Relaxed surfaces of SmAl4NC3 (C2/m)

Miller indices refer to the conventional cell with roughly a = 11.2 Å, b = 3.3 Å, c = 11.8 Å, beta = 92.5°. A slab's termination, or an adsorbate's site, needn't be the most stable one. Unless it was free, the lattice is the bulk crystal's, which may come from another functional.

A (201) slab (16 Al, 12 C, 4 N and 4 Sm atoms), relaxed in RPBE:
36
Lattice="3.3578 0 0 -1.6789 13.5717 0 0 0 24.576" pbc="T T F"
Al 0 3.283 7.868
C 0 1.255 8.088
Al 1.679 12.811 8.091
C 0 11.699 8.4
C 1.679 4.087 8.604
N 0 7.193 8.622
Al 1.679 6.148 8.821
Sm 1.679 9.631 8.757
Al 1.679 1.525 9.039
Al 0 7.517 10.538
Al 0 11.694 10.461
C 0 9.53 10.772
Sm 0 3.654 10.899
N 1.679 6.59 10.894
C 1.679 1.652 11.024
Al 0 0.571 11.492
C 1.679 12.118 11.549
Al 1.679 10.043 11.845
Al 1.679 6.15 12.731
C 1.679 4.076 13.027
Al 1.679 2.051 13.084
C 0 0.97 13.552
N 1.679 9.604 13.681
Sm 0 12.54 13.677
C 0 6.664 13.804
Al 0 8.676 14.038
Al 0 4.499 14.115
Al 0 1.097 15.537
Sm 1.679 6.563 15.819
Al 1.679 10.046 15.755
N 0 9.001 15.954
C 1.679 12.106 15.972
C 0 4.494 16.176
C 1.679 1.367 16.488
Al 1.679 3.382 16.485
Al 0 12.91 16.708

A (201) slab with C added as an adsorbate (32 Al, 25 C, 8 N and 8 Sm atoms, net moment 1.2 μB), relaxed in RPBE with the first 42 atoms held:
73
Lattice="6.7157 0 0 -1.6789 13.5717 0 0 0 24.576" pbc="T T F"
Al 0 3.283 6.618
Al 3.358 3.283 6.618
C 0 1.255 6.838
C 3.358 1.255 6.838
Al 1.679 12.811 6.841
Al 5.037 12.811 6.841
C 0 11.699 7.15
C 3.358 11.699 7.15
C 1.679 4.087 7.354
C 5.037 4.087 7.354
N 0 7.193 7.372
N 3.358 7.193 7.372
Sm 1.679 9.631 7.507
Sm 5.037 9.631 7.507
Al 1.679 6.148 7.571
Al 5.037 6.148 7.571
Al 1.679 1.525 7.789
Al 5.037 1.525 7.789
Al 0 11.694 9.211
Al 3.358 11.694 9.211
Al 0 7.517 9.288
Al 3.358 7.517 9.288
C 0 9.53 9.522
C 3.358 9.53 9.522
Sm 0 3.654 9.649
Sm 3.358 3.654 9.649
N 1.679 6.59 9.644
N 5.037 6.59 9.644
C 1.679 1.652 9.774
C 5.037 1.652 9.774
Al 0 0.571 10.242
Al 3.358 0.571 10.242
C 1.679 12.118 10.299
C 5.037 12.118 10.299
Al 1.679 10.043 10.595
Al 5.037 10.043 10.595
Al 1.679 6.15 11.481
Al 5.037 6.15 11.481
Al 1.679 2.051 11.834
Al 5.037 2.051 11.834
C 1.679 4.076 11.777
C 5.037 4.076 11.777
C 0.028 0.976 12.364
C 3.331 0.978 12.363
N 1.687 9.601 12.418
N 5.03 9.61 12.421
Sm 3.36 12.444 12.358
Sm 0 12.484 12.376
C 0.002 6.688 12.528
C 3.356 6.674 12.519
Al -0.01 8.679 12.72
Al 3.369 8.654 12.7
Al 0.006 4.533 12.863
Al 3.351 4.531 12.86
Al -0.019 0.828 14.319
Al 3.379 0.809 14.318
Al 1.71 10.019 14.41
Al 5.008 9.987 14.426
Sm 1.684 6.798 14.509
Sm 5.032 6.603 14.577
C 1.728 12.043 14.622
C 4.987 12.017 14.635
N 0.014 9.022 14.661
N 3.345 8.951 14.655
C -0.074 4.601 14.923
C 3.429 4.603 14.921
Al 5.034 3.378 15.216
C 5.036 1.268 15.284
Al 1.678 3.854 15.303
Al -0.001 12.339 15.536
Al 3.362 12.775 15.51
C 1.677 0.718 15.672
C 1.679 1.994 15.751

A (201) slab with C added as an adsorbate (32 Al, 25 C, 8 N and 8 Sm atoms, net moment 0.7 μB), relaxed in RPBE with the first 42 atoms held:
73
Lattice="6.7157 0 0 -1.6789 13.5717 0 0 0 24.576" pbc="T T F"
Al 0 3.283 6.618
Al 3.358 3.283 6.618
C 0 1.255 6.838
C 3.358 1.255 6.838
Al 1.679 12.811 6.841
Al 5.037 12.811 6.841
C 0 11.699 7.15
C 3.358 11.699 7.15
C 1.679 4.087 7.354
C 5.037 4.087 7.354
N 0 7.193 7.372
N 3.358 7.193 7.372
Sm 1.679 9.631 7.507
Sm 5.037 9.631 7.507
Al 1.679 6.148 7.571
Al 5.037 6.148 7.571
Al 1.679 1.525 7.789
Al 5.037 1.525 7.789
Al 0 11.694 9.211
Al 3.358 11.694 9.211
Al 0 7.517 9.288
Al 3.358 7.517 9.288
C 0 9.53 9.522
C 3.358 9.53 9.522
Sm 0 3.654 9.649
Sm 3.358 3.654 9.649
N 1.679 6.59 9.644
N 5.037 6.59 9.644
C 1.679 1.652 9.774
C 5.037 1.652 9.774
Al 0 0.571 10.242
Al 3.358 0.571 10.242
C 1.679 12.118 10.299
C 5.037 12.118 10.299
Al 1.679 10.043 10.595
Al 5.037 10.043 10.595
Al 1.679 6.15 11.481
Al 5.037 6.15 11.481
Al 1.679 2.051 11.834
Al 5.037 2.051 11.834
C 1.679 4.076 11.777
C 5.037 4.076 11.777
C 0.006 0.97 12.311
C 3.357 0.983 12.325
N 1.657 9.609 12.438
N 5.017 9.608 12.437
Sm 0.017 12.512 12.383
Sm 3.364 12.53 12.377
C -0.021 6.667 12.534
C 3.332 6.647 12.594
Al 3.375 4.528 12.748
Al -0.033 8.667 12.735
Al 3.33 8.672 12.767
Al -0.015 4.537 12.871
Al 0.034 0.929 14.292
Al 3.355 1.091 14.309
Al 1.682 10.049 14.47
Al 5.04 10.052 14.465
Sm 4.73 6.675 14.655
Sm 1.335 6.783 14.677
N 0.001 8.964 14.694
N 3.363 9.002 14.692
C 1.681 12.063 14.733
C 5.066 12.101 14.719
C 3.535 4.236 14.803
C -0.043 4.469 14.918
Al 5.245 3.16 15.179
C 5.065 1.243 15.267
C 1.681 1.331 15.318
Al 1.494 3.308 15.445
Al 3.358 12.818 15.461
Al 0.035 12.858 15.498
C 2.871 4.946 15.716

A (201) slab with C added as an adsorbate (32 Al, 25 C, 8 N and 8 Sm atoms, net moment 0.7 μB), relaxed in RPBE with the first 42 atoms held:
73
Lattice="6.7157 0 0 -1.6789 13.5717 0 0 0 24.576" pbc="T T F"
Al 0 3.283 6.618
Al 3.358 3.283 6.618
C 0 1.255 6.838
C 3.358 1.255 6.838
Al 1.679 12.811 6.841
Al 5.037 12.811 6.841
C 0 11.699 7.15
C 3.358 11.699 7.15
C 1.679 4.087 7.354
C 5.037 4.087 7.354
N 0 7.193 7.372
N 3.358 7.193 7.372
Sm 1.679 9.631 7.507
Sm 5.037 9.631 7.507
Al 1.679 6.148 7.571
Al 5.037 6.148 7.571
Al 1.679 1.525 7.789
Al 5.037 1.525 7.789
Al 0 11.694 9.211
Al 3.358 11.694 9.211
Al 0 7.517 9.288
Al 3.358 7.517 9.288
C 0 9.53 9.522
C 3.358 9.53 9.522
Sm 0 3.654 9.649
Sm 3.358 3.654 9.649
N 1.679 6.59 9.644
N 5.037 6.59 9.644
C 1.679 1.652 9.774
C 5.037 1.652 9.774
Al 0 0.571 10.242
Al 3.358 0.571 10.242
C 1.679 12.118 10.299
C 5.037 12.118 10.299
Al 1.679 10.043 10.595
Al 5.037 10.043 10.595
Al 1.679 6.15 11.481
Al 5.037 6.15 11.481
Al 1.679 2.051 11.834
Al 5.037 2.051 11.834
C 1.679 4.076 11.777
C 5.037 4.076 11.777
C 0.003 0.977 12.305
C 3.363 0.966 12.361
N 1.668 9.525 12.415
N 5.027 9.636 12.444
Sm 0.014 12.529 12.438
Sm 3.421 12.537 12.435
C -0.008 6.653 12.543
C 3.365 6.653 12.544
Al -0.039 8.643 12.735
Al 3.378 8.645 12.739
Al -0.006 4.509 12.856
Al 3.363 4.502 12.855
Al -0.004 1.293 14.231
Al 3.359 1.369 14.301
Al 1.664 9.835 14.387
Al 5.025 10.043 14.523
C 1.592 11.877 14.541
Sm 1.687 6.548 14.555
Sm 5.049 6.62 14.553
N -0.028 8.938 14.68
N 3.359 8.95 14.68
C 5.011 12.102 14.824
C -0.002 4.541 14.931
C 3.352 4.489 14.918
C 1.654 1.466 15.245
C 5.059 1.476 15.26
Al 1.657 3.457 15.275
Al 5.051 3.474 15.275
Al -0.182 13.091 15.669
Al 3.537 13.116 15.712
C 1.681 12.335 15.796

A (201) slab (32 Al, 24 C, 8 N and 8 Sm atoms), relaxed in RPBE with the first 42 atoms held:
72
Lattice="6.7157 0 0 -1.6789 13.5717 0 0 0 24.576" pbc="T T F"
Al 0 3.283 6.618
Al 3.358 3.283 6.618
C 0 1.255 6.838
C 3.358 1.255 6.838
Al 1.679 12.811 6.841
Al 5.037 12.811 6.841
C 0 11.699 7.15
C 3.358 11.699 7.15
C 1.679 4.087 7.354
C 5.037 4.087 7.354
N 0 7.193 7.372
N 3.358 7.193 7.372
Sm 1.679 9.631 7.507
Sm 5.037 9.631 7.507
Al 1.679 6.148 7.571
Al 5.037 6.148 7.571
Al 1.679 1.525 7.789
Al 5.037 1.525 7.789
Al 0 11.694 9.211
Al 3.358 11.694 9.211
Al 0 7.517 9.288
Al 3.358 7.517 9.288
C 0 9.53 9.522
C 3.358 9.53 9.522
Sm 0 3.654 9.649
Sm 3.358 3.654 9.649
N 1.679 6.59 9.644
N 5.037 6.59 9.644
C 1.679 1.652 9.774
C 5.037 1.652 9.774
Al 0 0.571 10.242
Al 3.358 0.571 10.242
C 1.679 12.118 10.299
C 5.037 12.118 10.299
Al 1.679 10.043 10.595
Al 5.037 10.043 10.595
Al 1.679 6.15 11.481
Al 5.037 6.15 11.481
Al 1.679 2.051 11.834
Al 5.037 2.051 11.834
C 1.679 4.076 11.777
C 5.037 4.076 11.777
C 0 0.969 12.303
C 3.358 0.969 12.303
N 1.676 9.603 12.43
N 5.034 9.603 12.431
Sm 0.008 12.539 12.428
Sm 3.365 12.539 12.428
C 0.001 6.663 12.553
C 3.359 6.663 12.553
Al -0.002 8.677 12.788
Al 3.356 8.677 12.788
Al 0.001 4.499 12.864
Al 3.359 4.499 12.864
Al -0.002 1.102 14.287
Al 3.356 1.098 14.288
Al 1.673 10.047 14.505
Al 5.031 10.046 14.505
Sm 1.704 6.564 14.564
Sm 5.064 6.562 14.565
N -0.007 9.001 14.704
N 3.35 9.001 14.704
C 1.674 12.107 14.723
C 5.032 12.105 14.723
C -0.003 4.492 14.924
C 3.355 4.493 14.924
C 1.677 1.367 15.239
C 5.034 1.366 15.239
Al 1.675 3.383 15.234
Al 5.032 3.383 15.234
Al -0.005 12.91 15.458
Al 3.354 12.91 15.458
